Relaxed surfaces of NiPdHf2Ge2 (P-4m2)

Miller indices refer to the conventional cell with roughly a = 4.2 Å, c = 6.0 Å. A slab's termination, or an adsorbate's site, needn't be the most stable one. Unless it was free, the lattice is the bulk crystal's, which may come from another functional.

A (001) slab (12 Ge, 12 Hf, 6 Ni and 6 Pd atoms), relaxed in r2SCAN with the first 22 atoms held:
36
Lattice="4.1952 0 0 0 8.3904 0 0 0 33.0841" pbc="T T F"
Hf 2.098 0 11.93
Hf 2.098 4.195 11.93
Ge 0 2.098 11.969
Ge 0 6.293 11.969
Pd 2.098 2.098 13.528
Pd 2.098 6.293 13.528
Ge 2.098 0 15.087
Hf 0 2.098 15.126
Ge 2.098 4.195 15.087
Hf 0 6.293 15.126
Ni 0 0 16.542
Ni 0 4.195 16.542
Hf 2.098 0 17.958
Ge 0 2.098 17.997
Hf 2.098 4.195 17.958
Ge 0 6.293 17.997
Pd 2.098 2.098 19.556
Pd 2.098 6.293 19.556
Ge 2.098 0 21.115
Ge 2.098 4.195 21.115
Hf 0 2.098 21.154
Hf 0 6.293 21.154
Pd 2.098 2.098 7.648
Ge 2.098 4.299 9.017
Ge 2.098 8.286 9.017
Hf 0 6.293 9.09
Hf 0 2.098 9.172
Ni 0 4.22 10.538
Ni 0 8.366 10.538
Ni 0 4.207 22.553
Ni 0 8.378 22.553
Hf 2.098 0.212 23.953
Ge 0 2.098 24.032
Hf 2.098 3.983 23.953
Ge 0 6.293 24.032
Pd 2.098 6.293 25.35

A (001) slab (12 Ge, 12 Hf, 6 Ni and 6 Pd atoms), relaxed in r2SCAN:
36
Lattice="5.9329 0 0 0 5.9329 0 0 0 33.0841" pbc="T T F"
Pd 2.966 0 7.728
Ge 1.447 1.52 9.035
Ge 4.486 4.413 9.035
Hf 4.577 1.611 9.127
Hf 1.356 4.322 9.127
Ni 0 0 10.538
Ni 2.966 2.966 10.538
Hf 1.48 1.486 11.929
Hf 4.453 4.446 11.929
Ge 4.451 1.485 11.962
Ge 1.482 4.448 11.962
Pd 2.966 0 13.52
Pd 0 2.966 13.527
Ge 1.483 1.484 15.09
Hf 4.448 1.481 15.124
Ge 4.45 4.449 15.09
Hf 1.485 4.452 15.124
Ni 0 0 16.542
Ni 2.966 2.966 16.542
Hf 1.481 1.485 17.96
Ge 4.449 1.483 17.994
Hf 4.452 4.448 17.96
Ge 1.484 4.45 17.994
Pd 2.966 0 19.558
Pd 0 2.966 19.564
Ge 1.485 1.482 21.122
Ge 4.448 4.451 21.122
Hf 4.446 1.48 21.155
Hf 1.486 4.453 21.155
Ni 0 0 22.546
Ni 2.966 2.966 22.546
Hf 1.611 1.356 23.958
Ge 4.413 1.447 24.049
Ge 1.52 4.486 24.049
Hf 4.322 4.577 23.958
Pd 0 2.966 25.356

A (001) slab (6 Ge, 6 Hf, 3 Ni and 3 Pd atoms), relaxed in r2SCAN with the first 9 atoms held:
18
Lattice="4.1952 0 0 0 4.1952 0 0 0 31.5253" pbc="T T F"
Pd 2.098 2.098 11.969
Ge 0 2.098 13.528
Hf 2.098 0 13.567
Ni 0 0 14.983
Ge 2.098 0 16.438
Hf 0 2.098 16.399
Pd 2.098 2.098 17.997
Hf 2.098 0 19.595
Ge 0 2.098 19.556
Ge 0 2.098 7.487
Hf 2.098 0 7.566
Ni 0 0 8.984
Ge 2.098 0 10.407
Hf 0 2.098 10.382
Ni 0 0 20.992
Hf 0 2.098 22.384
Ge 2.098 0 22.507
Pd 2.098 2.098 23.937

A (101) slab (10 Ge, 10 Hf, 5 Ni and 5 Pd atoms), relaxed in r2SCAN with the first 14 atoms held:
30
Lattice="4.1952 0 0 0 7.3442 0 0 0 30.5768" pbc="T T F"
Ni 0 2.551 11.834
Pd 2.098 6.223 11.834
Hf 2.098 3.713 12.643
Hf 0 0.191 12.747
Ge 0 2.548 14.387
Ge 2.098 6.305 14.446
Ni 0 0.155 15.277
Pd 2.098 3.827 15.277
Hf 2.098 1.317 16.086
Hf 0 5.139 16.19
Ge 0 0.151 17.83
Ge 2.098 3.908 17.889
Pd 2.098 1.431 18.721
Ni 0 5.103 18.721
Ge 2.098 3.803 7.847
Ge 0 7.334 7.874
Pd 2.098 1.311 8.347
Ni 0 4.949 8.44
Hf 2.098 6.141 9.2
Hf 0 2.583 9.263
Ge 2.098 1.361 11.009
Ge 0 4.938 10.97
Hf 0 2.747 19.623
Hf 2.098 6.261 19.568
Ge 2.098 1.502 21.307
Ge 0 5.098 21.281
Ni 0 2.704 22.173
Pd 2.098 6.387 22.272
Hf 2.098 3.843 22.9
Hf 0 0.382 22.993

A (110) slab (20 Ge, 20 Hf, 10 Ni and 10 Pd atoms), relaxed in r2SCAN:
60
Lattice="5.9329 0 0 0 12.0561 0 0 0 29.8322" pbc="T T F"
Pd 3.003 3.098 7.704
Ni 5.896 11.907 7.818
Ge 4.431 1.368 8.876
Ge 1.505 4.715 8.933
Ge 1.507 10.485 8.895
Hf 1.508 1.351 9.043
Hf 4.545 4.834 9.029
Hf 1.562 7.493 9.039
Ge 4.389 7.552 8.966
Hf 4.257 10.451 9.038
Pd 0 3.028 10.424
Ni 2.965 6.068 10.549
Pd 0.009 9.029 10.513
Ni 2.96 12.02 10.516
Ge 1.475 1.45 11.939
Hf 4.458 1.424 11.901
Hf 1.475 4.61 11.934
Ge 4.455 4.586 11.932
Ge 1.488 7.483 11.974
Hf 4.457 7.467 11.996
Hf 1.473 10.619 11.967
Ge 4.445 10.599 11.965
Ni 5.924 0.005 13.42
Pd 2.974 3.012 13.4
Ni 0.007 6.027 13.432
Pd 2.96 9.048 13.461
Hf 1.489 1.417 14.899
Ge 4.45 1.452 14.888
Ge 1.492 4.58 14.902
Hf 4.445 4.615 14.902
Hf 1.478 7.445 14.934
Ge 4.449 7.48 14.944
Ge 1.474 10.608 14.93
Hf 4.454 10.643 14.93
Ni 2.959 -0.001 16.4
Pd 0.006 3.02 16.371
Ni 2.976 6.033 16.412
Pd 5.926 9.04 16.432
Hf 4.443 1.439 17.836
Ge 1.478 1.455 17.858
Hf 1.493 4.591 17.865
Ge 4.454 4.571 17.867
Ge 1.492 7.478 17.893
Hf 4.442 7.452 17.931
Hf 1.491 10.638 17.899
Ge 4.445 10.614 17.9
Ni 0.001 0.04 19.283
Pd 2.958 3.001 19.319
Ni 0.007 5.992 19.316
Pd 2.966 9.056 19.408
Hf 1.404 1.465 20.794
Hf 4.642 4.423 20.794
Hf 1.458 7.379 20.789
Hf 4.355 10.862 20.803
Ge 4.51 1.524 20.866
Ge 1.459 4.457 20.937
Ge 1.461 10.744 20.899
Ge 4.469 7.396 20.957
Ni 3.003 5.879 22.014
Pd 5.896 9.127 22.128

A (100) slab (8 Ge, 8 Hf, 4 Ni and 4 Pd atoms), relaxed in r2SCAN with the first 12 atoms held:
24
Lattice="4.1952 0 0 0 6.028 0 0 0 29.6831" pbc="T T F"
Ni 0 0 11.695
Hf 2.098 1.416 11.695
Ge 2.098 4.573 11.695
Ge 0 1.455 13.793
Pd 2.098 3.014 13.793
Hf 0 4.612 13.793
Ni 0 0 15.89
Hf 2.098 1.416 15.89
Ge 2.098 4.573 15.89
Ge 0 1.455 17.988
Pd 2.098 3.014 17.988
Hf 0 4.612 17.988
Hf 2.098 1.446 7.498
Ge 2.098 4.72 7.541
Ni 0 0.043 7.631
Ge 0 1.462 9.594
Pd 2.098 2.986 9.586
Hf 0 4.596 9.609
Ni 0 6.012 20.049
Hf 2.098 1.466 20.143
Ge 2.098 4.605 20.092
Hf 0 4.767 22.12
Ge 0 1.477 22.209
Pd 2.098 3.13 22.167
